Relaxed crystal structures

AcGe2 (P6/mmm), relaxed in r2SCAN:
{"group": "P6/mmm", "cell": {"a": 4.507, "c": 4.502}, "sites": [["Ac", "1a", 0, 0, 0], ["Ge", "2d", "1/3", "2/3", 0.5]]}

AcGe2 (Cmmm), relaxed in r2SCAN:
{"group": "Cmmm", "cell": {"a": 4.219, "b": 8.274, "c": 4.529}, "sites": [["Ac", "2a", 0, 0, 0], ["Ge", "4j", 0, 0.3366, 0.5]]}

AcGe2 (P4332), relaxed in r2SCAN:
{"group": "P4_332", "cell": {"a": 6.853}, "sites": [["Ac", "4a", 0.125, 0.125, 0.125], ["Ge", "8c", 0.4232, 0.4232, 0.4232]]}
